Relaxed structures from a DFT study of the reaction Hf-O-H* + Ti(OMe)4 → Hf-O-Ti(OMe)3* + MeOH (next cycle's ligand exchange; following O-H* + HfCl4 → O-HfCl3* + HCl and then O-HfCl3* + H2O → O-HfCl2(OH)* + HCl and then O-HfCl2(OH)* + H2O → O-HfCl(OH)2* + HCl and then O-HfCl(OH)2* + H2O → O-Hf(OH)3* + HCl; the grafted Hf is bonded to one O and one OH of the surface) on α-cristobalite SiO2(101) with 4.9 single silanols per nm²

They can include metastable forms and reference structures, such as a clean host or a free molecule. Learned potentials proposed many of the starting structures, and made any amorphous part.

A molecule (C4H12O4Ti), relaxed in r2SCAN+rVV10:
21
C4H12O4Ti
Ti -0.011 0.006 0.021
C -0.725 -0.356 2.945
O -0.873 -0.395 1.552
H 0.122 0.276 3.235
H -1.633 0.047 3.402
H -0.559 -1.364 3.335
C 0.163 -2.127 -2.122
O 0.402 -1.491 -0.897
H 1.114 -2.397 -2.592
H -0.391 -1.475 -2.806
H -0.415 -3.042 -1.964
C -2.338 1.645 -1.047
O -1.08 1.031 -1.008
H -2.227 2.733 -1.009
H -2.961 1.327 -0.204
H -2.851 1.383 -1.977
C 2.903 0.835 0.218
O 1.519 0.869 0.43
H 3.204 1.658 -0.438
H 3.209 -0.11 -0.243
H 3.427 0.945 1.171

A slab (C4H30HfO71Si32Ti), relaxed in r2SCAN+rVV10 with the first 40 atoms held:
139
Lattice="12.8567 0 0 -2.0524 12.6918 0 0 0 27.5" pbc="T T F"
H 7.08 2.814 6
H 3.353 5.987 6
H -0.375 9.16 6
H 8.755 12.333 6
H 1.73 0.184 6.474
H 10.859 3.357 6.474
H 7.132 6.53 6.474
H 3.405 9.703 6.474
O 5.86 1.102 7.332
O 2.133 4.275 7.332
O 11.262 7.448 7.332
O 7.535 10.621 7.332
Si 6.589 2.542 7.355
Si 2.862 5.715 7.355
Si -0.866 8.888 7.355
Si 8.264 12.061 7.355
Si 2.254 0.294 7.843
O 9.266 0.518 7.774
Si 11.383 3.467 7.843
O 5.539 3.691 7.774
Si 7.656 6.64 7.843
O 1.812 6.864 7.774
Si 3.929 9.813 7.843
O 10.942 10.037 7.774
O 0 2.816 7.898
O 9.129 5.989 7.898
O 5.402 9.162 7.898
O 1.675 12.335 7.898
Si 5.232 0.017 8.345
O 2.383 1.84 8.29
Si 1.505 3.19 8.345
O 11.512 5.013 8.29
Si 10.634 6.363 8.345
O 7.785 8.186 8.29
Si 6.907 9.536 8.345
O 4.058 11.358 8.29
O 7.806 2.577 8.414
O 4.078 5.75 8.414
O 0.351 8.923 8.414
O 9.48 12.096 8.414
Si 1.647 8.063 8.848
Si 9.108 1.72 8.854
O 10.408 2.677 8.864
Si 5.377 4.892 8.854
O 6.679 5.849 8.863
O 2.953 9.016 8.865
Si 10.782 11.237 8.853
O -0.776 12.195 8.863
O 5.219 0.669 9.821
O 1.525 3.847 9.812
O 10.681 7.009 9.818
O 6.911 10.164 9.839
O 1.422 7.463 10.328
O 10.596 10.658 10.349
O 8.949 1.155 10.364
O 5.196 4.322 10.356
O 0.113 2.159 11.239
O 9.203 5.348 11.209
Si 9.998 6.76 11.248
Si 4.572 0.435 11.282
Si 0.866 3.594 11.255
O 5.474 8.527 11.301
Si 6.282 9.93 11.305
O 1.773 11.692 11.279
O -0.182 4.779 11.588
O 8.982 7.972 11.561
O 3.56 1.634 11.658
O 5.287 11.145 11.687
Si 9.438 1.382 11.893
Si 5.672 4.531 11.89
Si 1.923 7.663 11.852
Si -1.754 10.855 11.878
O 3.39 7.013 12.041
O 7.149 3.926 12.135
O -0.287 10.232 12.1
O 10.905 0.777 12.17
O 2.078 9.222 12.221
O 9.537 2.95 12.266
O 5.79 6.098 12.27
O -1.642 12.42 12.255
O 5.789 0.492 12.352
Si 12.468 1.122 12.387
O 2.029 3.655 12.368
Si 8.692 4.321 12.36
O 11.142 6.769 12.391
Si 4.906 7.445 12.367
O 7.453 9.917 12.424
Si 1.263 10.616 12.395
Si -0.394 5.9 12.739
Si 8.793 9.059 12.748
Si 3.329 2.783 12.791
O 4.634 3.748 12.849
O 0.882 6.89 12.825
O 10.043 10.083 12.831
Si 5.038 12.333 12.757
O 8.386 0.605 12.851
O -0.125 1.795 13.847
O 8.912 5.035 13.814
O 1.556 11.211 13.845
O 4.941 8.072 13.868
H 0.799 1.793 14.149
H 9.82 5.01 14.15
O 2.937 2.171 14.227
O -0.742 5.179 14.158
H 8.662 7.332 14.163
O 8.571 8.293 14.161
H 5.738 8.496 14.223
O 4.673 11.735 14.236
H -0.348 4.315 14.322
H 3.639 1.682 14.744
H 5.317 11.095 14.675
H 3.597 9.052 14.844
H 7.774 11.196 14.838
H 5.665 1.296 15.126
O 4.864 0.863 15.428
Hf 2.569 11.56 15.514
O 3.408 9.638 15.594
O 6.185 10.108 15.567
C 7.457 10.726 15.773
H 4.553 6.172 16.085
H 8.192 9.974 16.057
H 3.076 7.141 16.288
H 7.392 11.492 16.55
H 0.134 11.449 16.672
O 1.084 11.517 16.746
C 4.002 6.817 16.775
Ti 4.968 9.701 16.943
O 4.791 7.922 17.125
O 3.953 11.381 17.183
H 3.747 6.245 17.671
H 6.259 0.631 17.836
C 4 12.331 18.244
O 5.932 9.974 18.445
H 3.032 12.354 18.749
H 4.784 12.052 18.949
H 6.19 8.177 19.412
C 6.385 9.246 19.554
H 7.46 9.4 19.68
H 5.878 9.586 20.462

A slab (C4H30HfO71Si32Ti), relaxed in r2SCAN+rVV10 with the first 40 atoms held:
139
Lattice="12.8567 0 0 -2.0524 12.6918 0 0 0 27.5" pbc="T T F"
H 7.08 2.814 6
H 3.353 5.987 6
H -0.375 9.16 6
H 8.755 12.333 6
H 1.73 0.184 6.474
H 10.859 3.357 6.474
H 7.132 6.53 6.474
H 3.405 9.703 6.474
O 5.86 1.102 7.332
O 2.133 4.275 7.332
O 11.262 7.448 7.332
O 7.535 10.621 7.332
Si 6.589 2.542 7.355
Si 2.862 5.715 7.355
Si -0.866 8.888 7.355
Si 8.264 12.061 7.355
Si 2.254 0.294 7.843
O 9.266 0.518 7.774
Si 11.383 3.467 7.843
O 5.539 3.691 7.774
Si 7.656 6.64 7.843
O 1.812 6.864 7.774
Si 3.929 9.813 7.843
O 10.942 10.037 7.774
O 0 2.816 7.898
O 9.129 5.989 7.898
O 5.402 9.162 7.898
O 1.675 12.335 7.898
Si 5.232 0.017 8.345
O 2.383 1.84 8.29
Si 1.505 3.19 8.345
O 11.512 5.013 8.29
Si 10.634 6.363 8.345
O 7.785 8.186 8.29
Si 6.907 9.536 8.345
O 4.058 11.358 8.29
O 7.806 2.577 8.414
O 4.078 5.75 8.414
O 0.351 8.923 8.414
O 9.48 12.096 8.414
Si 1.644 8.064 8.843
Si 9.109 1.72 8.85
O 10.407 2.679 8.864
Si 5.376 4.891 8.852
O 6.679 5.848 8.866
O 2.954 9.013 8.867
Si 10.785 11.237 8.854
O -0.775 12.199 8.862
O 5.231 0.658 9.827
O 1.549 3.853 9.81
O 10.624 6.997 9.835
O 6.935 10.178 9.824
O 8.956 1.128 10.349
O 5.181 4.31 10.347
O 1.386 7.467 10.318
O 10.643 10.653 10.354
O 0.142 2.158 11.215
Si 4.61 0.411 11.294
Si 0.901 3.586 11.255
Si 10.04 6.781 11.325
O 5.558 8.497 11.275
Si 6.318 9.926 11.288
O 1.837 11.659 11.314
O 9.253 5.367 11.359
O -0.142 4.765 11.605
O 5.276 11.116 11.64
O 3.587 1.595 11.68
O 9.046 7.986 11.731
Si 1.975 7.63 11.811
Si 9.483 1.351 11.865
Si 5.703 4.482 11.869
O 3.453 6.978 11.861
Si -1.685 10.868 11.875
O 7.174 3.846 12.047
O 10.952 0.738 12.119
O -0.226 10.229 12.126
O 9.575 2.913 12.238
O 2.143 9.179 12.22
O -1.556 12.44 12.225
O 5.835 6.046 12.273
Si 4.951 7.392 12.289
O 5.835 0.481 12.361
Si 12.505 1.112 12.354
O 2.066 3.622 12.37
Si 8.694 4.261 12.402
O 11.255 6.8 12.393
O 7.496 10.002 12.388
Si 1.333 10.572 12.421
Si 5.087 12.306 12.712
O 8.446 0.553 12.829
Si 3.363 2.754 12.801
Si -0.316 5.892 12.758
O 0.995 6.843 12.831
Si 8.819 9.162 12.823
O 10.102 10.15 12.849
O 4.674 3.712 12.85
O -0.124 1.785 13.823
O 4.934 8.064 13.769
O 8.744 4.803 13.926
O 1.663 11.13 13.883
H 0.79 1.776 14.147
O 2.983 2.151 14.246
O -0.633 5.186 14.187
O 4.761 11.674 14.197
H -0.366 4.266 14.288
H 9.579 5.143 14.263
O 8.559 8.549 14.296
H 5.411 7.696 14.529
H 5.461 11.095 14.584
H 3.677 1.647 14.746
H 3.653 8.971 14.804
H 7.839 8.958 14.8
H 5.722 1.268 15.087
H 8.08 11.496 15.089
O 4.949 0.806 15.421
Hf 2.715 11.502 15.524
O 3.533 9.535 15.588
O 6.565 10.224 15.661
C 7.458 11.296 15.965
H 3.588 6.723 16.083
H 5.07 5.74 16.163
H 6.896 12.201 16.213
O 5.342 7.756 16.446
C 4.549 6.598 16.595
Ti 5.19 9.563 16.728
H 8.099 11.024 16.806
O 1.319 11.416 16.845
H 0.381 11.247 16.9
O 4.274 11.32 17.021
H 4.358 6.396 17.653
H 6.169 0.503 17.852
C 4.389 12.18 18.149
O 5.667 9.546 18.47
H 5.411 12.168 18.531
H 6.354 7.642 18.887
H 3.712 11.848 18.939
C 6.099 8.578 19.393
H 6.985 8.948 19.916
H 5.316 8.387 20.132

A slab (C4H30HfO71Si32Ti), relaxed in r2SCAN+rVV10 with the first 40 atoms held:
139
Lattice="12.8567 0 0 -2.0524 12.6918 0 0 0 27.5" pbc="T T F"
H 7.08 2.814 6
H 3.353 5.987 6
H -0.375 9.16 6
H 8.755 12.333 6
H 1.73 0.184 6.474
H 10.859 3.357 6.474
H 7.132 6.53 6.474
H 3.405 9.703 6.474
O 5.86 1.102 7.332
O 2.133 4.275 7.332
O 11.262 7.448 7.332
O 7.535 10.621 7.332
Si 6.589 2.542 7.355
Si 2.862 5.715 7.355
Si -0.866 8.888 7.355
Si 8.264 12.061 7.355
Si 2.254 0.294 7.843
O 9.266 0.518 7.774
Si 11.383 3.467 7.843
O 5.539 3.691 7.774
Si 7.656 6.64 7.843
O 1.812 6.864 7.774
Si 3.929 9.813 7.843
O 10.942 10.037 7.774
O 0 2.816 7.898
O 9.129 5.989 7.898
O 5.402 9.162 7.898
O 1.675 12.335 7.898
Si 5.232 0.017 8.345
O 2.383 1.84 8.29
Si 1.505 3.19 8.345
O 11.512 5.013 8.29
Si 10.634 6.363 8.345
O 7.785 8.186 8.29
Si 6.907 9.536 8.345
O 4.058 11.358 8.29
O 7.806 2.577 8.414
O 4.078 5.75 8.414
O 0.351 8.923 8.414
O 9.48 12.096 8.414
Si 1.647 8.063 8.848
Si 9.109 1.721 8.854
O 10.408 2.678 8.864
Si 5.377 4.892 8.854
O 6.679 5.849 8.863
O 2.953 9.016 8.865
Si 10.782 11.237 8.853
O -0.776 12.195 8.864
O 5.218 0.67 9.821
O 1.523 3.847 9.813
O 10.682 7.009 9.817
O 6.91 10.165 9.839
O 1.424 7.461 10.328
O 10.596 10.655 10.348
O 8.949 1.155 10.364
O 5.196 4.323 10.356
O 0.109 2.165 11.246
O 9.2 5.352 11.21
Si 9.996 6.763 11.247
Si 4.57 0.44 11.281
Si 0.864 3.599 11.257
O 5.472 8.531 11.301
Si 6.28 9.934 11.304
O 1.766 11.7 11.283
O -0.181 4.788 11.588
O 8.98 7.976 11.556
O 3.561 1.643 11.655
O 5.286 11.15 11.687
Si 9.439 1.385 11.893
Si 5.672 4.534 11.891
Si 1.924 7.667 11.851
Si -1.755 10.855 11.876
O 3.39 7.017 12.048
O 7.148 3.928 12.136
O -0.288 10.233 12.104
O 10.904 0.778 12.173
O 2.08 9.227 12.212
O -1.642 12.422 12.248
O 9.538 2.953 12.264
O 5.792 6.102 12.268
O 5.786 0.496 12.352
Si 12.467 1.122 12.389
O 2.028 3.661 12.37
Si 8.692 4.323 12.359
O 11.139 6.774 12.391
Si 4.908 7.448 12.367
O 7.45 9.92 12.424
Si 1.262 10.618 12.395
Si -0.395 5.909 12.739
Si 8.791 9.061 12.745
Si 3.328 2.789 12.791
O 0.881 6.899 12.826
O 10.041 10.085 12.831
Si 5.037 12.338 12.756
O 8.384 0.61 12.851
O 4.633 3.755 12.851
O 8.911 5.037 13.814
O 1.558 11.203 13.848
O -0.124 1.784 13.854
O 4.951 8.076 13.869
H 0.8 1.786 14.152
O 2.937 2.171 14.225
H 9.819 5.011 14.151
O -0.746 5.191 14.159
H 8.664 7.33 14.156
O 8.566 8.29 14.156
H 5.754 8.495 14.216
O 4.673 11.742 14.236
H -0.33 4.341 14.341
H 3.637 1.679 14.743
H 5.324 11.111 14.677
H 3.631 9.059 14.848
H 7.77 11.248 14.825
H 5.655 1.294 15.137
O 4.853 0.859 15.433
Hf 2.573 11.553 15.516
O 3.437 9.644 15.599
O 6.202 10.139 15.569
C 7.48 10.751 15.755
H 8.222 9.989 15.992
H 4.617 6.204 16.107
H 3.126 7.151 16.316
H 7.44 11.492 16.557
H 0.144 11.377 16.675
C 4.056 6.837 16.8
O 1.09 11.486 16.75
Ti 4.994 9.731 16.952
O 4.83 7.953 17.153
O 3.956 11.393 17.19
H 3.813 6.259 17.695
H 6.214 0.645 17.853
C 3.977 12.339 18.256
O 5.97 10.028 18.442
H 3.006 12.337 18.756
H 4.764 12.075 18.963
H 6.228 8.254 19.451
C 6.465 9.319 19.545
H 7.55 9.44 19.602
H 6.026 9.705 20.47

A slab (C3H26HfO70Si32Ti), relaxed in r2SCAN+rVV10 with the first 40 atoms held:
133
Lattice="12.8567 0 0 -2.0524 12.6918 0 0 0 27.5" pbc="T T F"
H 7.08 2.814 6
H 3.353 5.987 6
H -0.375 9.16 6
H 8.755 12.333 6
H 1.73 0.184 6.474
H 10.859 3.357 6.474
H 7.132 6.53 6.474
H 3.405 9.703 6.474
O 5.86 1.102 7.332
O 2.133 4.275 7.332
O 11.262 7.448 7.332
O 7.535 10.621 7.332
Si 6.589 2.542 7.355
Si 2.862 5.715 7.355
Si -0.866 8.888 7.355
Si 8.264 12.061 7.355
Si 2.254 0.294 7.843
O 9.266 0.518 7.774
Si 11.383 3.467 7.843
O 5.539 3.691 7.774
Si 7.656 6.64 7.843
O 1.812 6.864 7.774
Si 3.929 9.813 7.843
O 10.942 10.037 7.774
O 0 2.816 7.898
O 9.129 5.989 7.898
O 5.402 9.162 7.898
O 1.675 12.335 7.898
Si 5.232 0.017 8.345
O 2.383 1.84 8.29
Si 1.505 3.19 8.345
O 11.512 5.013 8.29
Si 10.634 6.363 8.345
O 7.785 8.186 8.29
Si 6.907 9.536 8.345
O 4.058 11.358 8.29
O 7.806 2.577 8.414
O 4.078 5.75 8.414
O 0.351 8.923 8.414
O 9.48 12.096 8.414
Si 5.377 4.893 8.849
Si 1.648 8.064 8.849
Si 10.78 11.239 8.849
Si 9.105 1.717 8.856
O 10.407 2.674 8.865
O 6.681 5.846 8.865
O 2.953 9.018 8.865
O -0.774 12.193 8.864
O 5.242 0.68 9.818
O 1.543 3.827 9.824
O 10.647 6.988 9.835
O 6.943 10.175 9.827
O 5.177 4.314 10.342
O 1.434 7.473 10.335
O 10.58 10.664 10.344
O 8.928 1.134 10.357
O 0.11 2.129 11.22
O 5.581 8.454 11.25
O 1.828 11.638 11.203
Si 4.603 0.391 11.268
Si 0.889 3.549 11.266
O 9.275 5.312 11.314
Si 10.036 6.741 11.307
Si 6.337 9.88 11.288
O -0.141 4.74 11.621
O 3.574 1.557 11.689
O 9.019 7.937 11.679
O 5.282 11.052 11.664
Si 1.977 7.648 11.849
Si 9.434 1.32 11.887
Si 5.695 4.493 11.864
Si -1.726 10.85 11.855
O 7.165 3.855 12.043
O 3.453 7.011 11.991
O -0.256 10.212 12.01
O 10.909 0.707 12.113
O 2.107 9.205 12.249
O 9.537 2.876 12.292
O 5.815 6.043 12.291
Si 4.977 7.426 12.348
Si 1.282 10.595 12.33
O -1.602 12.412 12.252
O 5.809 0.415 12.355
Si 12.458 1.087 12.358
O 2.045 3.56 12.394
Si 8.689 4.25 12.392
O 11.232 6.765 12.399
O 7.506 9.928 12.399
Si 5.055 12.237 12.727
O 8.395 0.509 12.844
Si 3.372 2.727 12.802
O 4.666 3.699 12.824
Si -0.324 5.876 12.762
O 0.966 6.85 12.83
Si 8.838 9.094 12.807
O 10.118 10.076 12.844
O -0.188 1.779 13.822
O 5.142 8.157 13.783
O 1.51 11.273 13.761
O 8.755 4.866 13.891
H 0.706 1.72 14.186
H 9.618 5.12 14.235
O -0.617 5.174 14.201
O 4.651 11.562 14.191
O 3.063 2.148 14.277
H -0.406 4.237 14.275
H 3.423 5.506 14.325
O 8.695 8.484 14.298
H -0.504 8.704 14.267
H 4.994 10.674 14.378
H 4.592 7.779 14.52
H 7.889 7.994 14.487
H 3.826 1.772 14.779
C 3.138 5.787 15.342
C -0.399 8.846 15.345
H 5.959 1.336 15.381
H 2.057 5.646 15.439
Hf 2.527 11.66 15.386
O 5.119 0.884 15.468
O 3.5 7.139 15.582
H -0.673 9.873 15.599
O 0.929 8.6 15.729
H -1.069 8.152 15.858
H 3.654 5.131 16.048
O 3.41 10.042 16.056
Ti 2.55 8.485 16.422
O 1.117 11.761 16.704
H 0.594 12.431 17.139
O 2.454 8.184 18.185
H 0.798 8.153 19.405
C 1.831 8.514 19.395
H 1.825 9.598 19.545
H 2.372 8.048 20.222

A slab (C3H26HfO70Si32Ti), relaxed in r2SCAN+rVV10 with the first 40 atoms held:
133
Lattice="12.8567 0 0 -2.0524 12.6918 0 0 0 27.5" pbc="T T F"
H 7.08 2.814 6
H 3.353 5.987 6
H -0.375 9.16 6
H 8.755 12.333 6
H 1.73 0.184 6.474
H 10.859 3.357 6.474
H 7.132 6.53 6.474
H 3.405 9.703 6.474
O 5.86 1.102 7.332
O 2.133 4.275 7.332
O 11.262 7.448 7.332
O 7.535 10.621 7.332
Si 6.589 2.542 7.355
Si 2.862 5.715 7.355
Si -0.866 8.888 7.355
Si 8.264 12.061 7.355
Si 2.254 0.294 7.843
O 9.266 0.518 7.774
Si 11.383 3.467 7.843
O 5.539 3.691 7.774
Si 7.656 6.64 7.843
O 1.812 6.864 7.774
Si 3.929 9.813 7.843
O 10.942 10.037 7.774
O 0 2.816 7.898
O 9.129 5.989 7.898
O 5.402 9.162 7.898
O 1.675 12.335 7.898
Si 5.232 0.017 8.345
O 2.383 1.84 8.29
Si 1.505 3.19 8.345
O 11.512 5.013 8.29
Si 10.634 6.363 8.345
O 7.785 8.186 8.29
Si 6.907 9.536 8.345
O 4.058 11.358 8.29
O 7.806 2.577 8.414
O 4.078 5.75 8.414
O 0.351 8.923 8.414
O 9.48 12.096 8.414
Si 5.377 4.893 8.849
Si 1.649 8.064 8.849
Si 10.779 11.239 8.849
Si 9.106 1.717 8.856
O 10.407 2.674 8.865
O 6.681 5.846 8.865
O 2.953 9.018 8.865
O -0.774 12.193 8.864
O 5.241 0.681 9.818
O 1.542 3.828 9.824
O 10.646 6.988 9.835
O 6.941 10.176 9.827
O 5.175 4.315 10.342
O 1.441 7.471 10.335
O 10.578 10.662 10.342
O 8.929 1.134 10.358
O 0.11 2.13 11.221
O 5.579 8.454 11.249
O 1.826 11.64 11.204
Si 4.602 0.393 11.269
Si 0.887 3.55 11.266
O 9.273 5.312 11.313
Si 10.034 6.742 11.306
Si 6.335 9.881 11.288
O -0.144 4.74 11.62
O 3.573 1.56 11.691
O 9.016 7.938 11.677
O 5.279 11.052 11.665
Si 9.435 1.32 11.888
Si 5.695 4.493 11.864
Si 1.98 7.648 11.85
Si -1.727 10.849 11.852
O 7.164 3.854 12.042
O 3.454 7.013 12.007
O -0.257 10.21 12.005
O 10.909 0.708 12.116
O 2.106 9.206 12.248
O -1.602 12.411 12.248
O 9.536 2.876 12.291
O 5.818 6.043 12.291
Si 1.28 10.596 12.328
O 5.808 0.417 12.355
Si 12.459 1.086 12.359
O 2.044 3.564 12.393
Si 8.687 4.25 12.392
O 11.229 6.768 12.397
Si 4.981 7.426 12.352
O 7.505 9.931 12.397
Si 5.053 12.238 12.727
O 8.394 0.509 12.844
Si 3.37 2.731 12.803
O 4.667 3.701 12.826
Si -0.328 5.877 12.76
O 0.965 6.849 12.827
Si 8.835 9.094 12.805
O 10.117 10.075 12.843
O -0.181 1.774 13.824
O 5.163 8.16 13.784
O 1.504 11.27 13.762
O 8.752 4.866 13.89
H 0.716 1.719 14.182
H 9.615 5.118 14.236
O -0.624 5.18 14.199
H -0.471 8.732 14.223
O 4.649 11.564 14.192
O 3.059 2.153 14.278
H -0.391 4.248 14.287
O 8.69 8.484 14.296
H 4.997 10.678 14.382
H 4.62 7.786 14.527
H 7.876 8.006 14.485
H 2.543 5.573 14.68
H 3.816 1.762 14.779
H 4.268 5.283 14.999
C -0.377 8.779 15.31
H 5.937 1.322 15.41
C 3.354 5.731 15.397
Hf 2.52 11.639 15.39
O 5.097 0.867 15.48
O 3.568 7.118 15.608
O 0.959 8.557 15.682
H -0.696 9.766 15.653
H -1.018 8.012 15.751
O 3.417 10.023 16.044
H 3.105 5.234 16.338
Ti 2.569 8.455 16.401
O 1.114 11.708 16.715
H 0.574 12.37 17.141
O 2.416 8.164 18.162
H 0.634 8.141 19.195
C 1.668 8.484 19.304
H 1.662 9.565 19.471
H 2.109 7.995 20.177

A slab (C3H26HfO70Si32Ti), relaxed in r2SCAN+rVV10 with the first 40 atoms held:
133
Lattice="12.8567 0 0 -2.0524 12.6918 0 0 0 27.5" pbc="T T F"
H 7.08 2.814 6
H 3.353 5.987 6
H -0.375 9.16 6
H 8.755 12.333 6
H 1.73 0.184 6.474
H 10.859 3.357 6.474
H 7.132 6.53 6.474
H 3.405 9.703 6.474
O 5.86 1.102 7.332
O 2.133 4.275 7.332
O 11.262 7.448 7.332
O 7.535 10.621 7.332
Si 6.589 2.542 7.355
Si 2.862 5.715 7.355
Si -0.866 8.888 7.355
Si 8.264 12.061 7.355
Si 2.254 0.294 7.843
O 9.266 0.518 7.774
Si 11.383 3.467 7.843
O 5.539 3.691 7.774
Si 7.656 6.64 7.843
O 1.812 6.864 7.774
Si 3.929 9.813 7.843
O 10.942 10.037 7.774
O 0 2.816 7.898
O 9.129 5.989 7.898
O 5.402 9.162 7.898
O 1.675 12.335 7.898
Si 5.232 0.017 8.345
O 2.383 1.84 8.29
Si 1.505 3.19 8.345
O 11.512 5.013 8.29
Si 10.634 6.363 8.345
O 7.785 8.186 8.29
Si 6.907 9.536 8.345
O 4.058 11.358 8.29
O 7.806 2.577 8.414
O 4.078 5.75 8.414
O 0.351 8.923 8.414
O 9.48 12.096 8.414
Si 5.375 4.893 8.847
Si 1.65 8.065 8.846
Si 9.105 1.718 8.858
O 10.408 2.673 8.866
O 6.681 5.845 8.865
O 2.954 9.02 8.864
Si 10.779 11.236 8.853
O -0.775 12.191 8.865
O 5.244 0.683 9.816
O 1.516 3.817 9.831
O 10.678 6.983 9.833
O 6.946 10.183 9.823
O 5.157 4.324 10.34
O 1.458 7.472 10.333
O 10.578 10.649 10.345
O 8.918 1.151 10.365
O 5.623 8.433 11.246
O 1.819 11.649 11.198
Si 4.605 0.397 11.267
O 0.143 2.116 11.286
Si 0.9 3.548 11.297
O 9.29 5.295 11.292
Si 10.07 6.716 11.299
Si 6.346 9.876 11.283
O 3.586 1.565 11.697
O -0.133 4.733 11.672
O 9.037 7.906 11.654
O 5.279 11.027 11.673
Si 5.712 4.481 11.849
Si 2.012 7.662 11.84
Si 9.431 1.31 11.896
Si -1.724 10.819 11.859
O 7.184 3.837 11.968
O 3.485 7.021 11.996
O -0.246 10.193 12.002
O 10.905 0.691 12.086
O 2.141 9.222 12.23
O 5.816 0.406 12.349
O 9.527 2.857 12.346
O 5.85 6.028 12.3
Si 5.013 7.414 12.349
Si 1.289 10.598 12.32
O -1.621 12.375 12.268
Si 12.449 1.058 12.391
O 2.089 3.586 12.388
Si 8.696 4.241 12.373
O 11.243 6.737 12.41
O 7.528 9.929 12.384
Si 5.051 12.22 12.729
O 8.398 0.482 12.845
Si 3.395 2.737 12.813
O 4.708 3.688 12.832
Si -0.281 5.894 12.797
O 0.994 6.886 12.823
Si 8.835 9.055 12.778
O 10.137 10.008 12.849
O 5.192 8.147 13.787
O 1.509 11.263 13.759
O 12.582 1.691 13.879
O 8.843 4.838 13.875
H 8.707 5.779 14.026
H 0.612 1.78 14.25
O 8.577 8.353 14.226
H -0.383 8.598 14.205
O 4.64 11.549 14.191
O 3.085 2.167 14.287
O -0.38 5.294 14.296
H 4.952 10.65 14.37
H 11.854 4.579 14.453
H 4.56 7.82 14.485
H 7.651 8.338 14.495
H 3.839 1.801 14.807
H 4.109 5.378 14.804
H 2.336 5.521 14.815
H 5.998 1.314 15.344
C 3.252 5.785 15.348
C -0.44 8.851 15.265
O 3.385 7.198 15.435
H -0.757 9.895 15.354
Hf 2.493 11.691 15.394
O 5.149 0.893 15.48
H -1.179 8.203 15.742
O 0.814 8.677 15.873
O 3.359 10.052 16.049
H 3.231 5.34 16.347
Ti 2.495 8.495 16.399
O 1.074 11.877 16.676
H 0.393 11.397 17.141
O 2.52 8.083 18.142
H 0.715 7.89 19.122
C 1.785 7.993 19.331
H 2.115 7.121 19.902
H 1.943 8.888 19.939

A slab (C3H26HfO70Si32Ti), relaxed in r2SCAN+rVV10 with the first 40 atoms held:
133
Lattice="12.8567 0 0 -2.0524 12.6918 0 0 0 27.5" pbc="T T F"
H 7.08 2.814 6
H 3.353 5.987 6
H -0.375 9.16 6
H 8.755 12.333 6
H 1.73 0.184 6.474
H 10.859 3.357 6.474
H 7.132 6.53 6.474
H 3.405 9.703 6.474
O 5.86 1.102 7.332
O 2.133 4.275 7.332
O 11.262 7.448 7.332
O 7.535 10.621 7.332
Si 6.589 2.542 7.355
Si 2.862 5.715 7.355
Si -0.866 8.888 7.355
Si 8.264 12.061 7.355
Si 2.254 0.294 7.843
O 9.266 0.518 7.774
Si 11.383 3.467 7.843
O 5.539 3.691 7.774
Si 7.656 6.64 7.843
O 1.812 6.864 7.774
Si 3.929 9.813 7.843
O 10.942 10.037 7.774
O 0 2.816 7.898
O 9.129 5.989 7.898
O 5.402 9.162 7.898
O 1.675 12.335 7.898
Si 5.232 0.017 8.345
O 2.383 1.84 8.29
Si 1.505 3.19 8.345
O 11.512 5.013 8.29
Si 10.634 6.363 8.345
O 7.785 8.186 8.29
Si 6.907 9.536 8.345
O 4.058 11.358 8.29
O 7.806 2.577 8.414
O 4.078 5.75 8.414
O 0.351 8.923 8.414
O 9.48 12.096 8.414
Si 1.65 8.062 8.848
Si 9.108 1.72 8.85
O 10.407 2.677 8.864
Si 5.377 4.892 8.853
O 6.679 5.848 8.863
O 2.95 9.021 8.864
Si 10.781 11.238 8.851
O -0.775 12.195 8.863
O 5.24 0.664 9.826
O 1.532 3.847 9.815
O 10.639 7.019 9.821
O 6.915 10.174 9.828
O 5.19 4.304 10.346
O 1.456 7.444 10.326
O 10.594 10.661 10.347
O 8.945 1.137 10.352
O 0.088 2.199 11.246
Si 4.569 0.452 11.277
Si 0.868 3.619 11.26
O 9.191 5.394 11.265
Si 9.985 6.808 11.279
O 5.458 8.548 11.292
Si 6.273 9.941 11.286
O 1.737 11.73 11.272
O 3.581 1.671 11.635
O -0.155 4.823 11.588
O 8.985 8.025 11.631
O 5.269 11.169 11.633
Si 1.956 7.678 11.848
Si 9.442 1.388 11.874
Si 5.683 4.536 11.872
Si -1.753 10.884 11.869
O 7.148 3.898 12.111
O 3.418 7.047 12.096
O -0.294 10.241 12.098
O 10.902 0.772 12.161
O 9.545 2.957 12.215
O 5.822 6.105 12.21
O 2.093 9.254 12.151
O -1.618 12.456 12.214
O 5.759 0.471 12.388
Si 12.461 1.137 12.376
O 2.029 3.657 12.381
Si 8.684 4.318 12.367
O 11.162 6.809 12.387
Si 4.956 7.455 12.393
O 7.439 9.985 12.402
Si 1.255 10.62 12.36
Si -0.376 5.945 12.739
Si 5.045 12.343 12.71
O 8.375 0.622 12.837
Si 3.346 2.804 12.78
O 4.636 3.782 12.849
O 0.899 6.939 12.828
Si 8.78 9.152 12.788
O 10.048 10.15 12.846
O -0.142 1.788 13.849
O 1.565 11.18 13.83
O 8.847 4.934 13.858
O 5.256 8.012 13.876
H 9.735 5.186 14.14
H 0.779 1.782 14.151
O 2.966 2.154 14.208
O -0.705 5.229 14.164
O 4.719 11.656 14.193
H -0.354 4.343 14.305
O 8.607 8.507 14.261
H 7.778 8.038 14.413
H 4.619 8.577 14.383
H 5.341 10.979 14.492
H 3.619 1.597 14.688
H 7.249 2.77 14.781
O 3.69 9.491 15.394
Hf 2.695 11.271 15.431
O 4.738 0.663 15.579
H 8.785 2.532 15.643
C 7.752 2.873 15.747
H 7.753 3.926 16.03
H 3.359 8.81 15.987
O 7.098 2.116 16.743
H 0.5 10.482 16.761
O 1.404 10.796 16.793
Ti 5.714 1.021 17.009
O 4.099 11.854 17.093
H 5.068 10.149 17.699
C 4.576 11.018 18.139
H 2.938 0.486 18.361
O 4.754 1.489 18.457
H 2.858 2.223 18.754
H 3.74 10.686 18.758
H 5.294 11.56 18.757
C 3.428 1.302 18.901
H 3.438 1.064 19.968
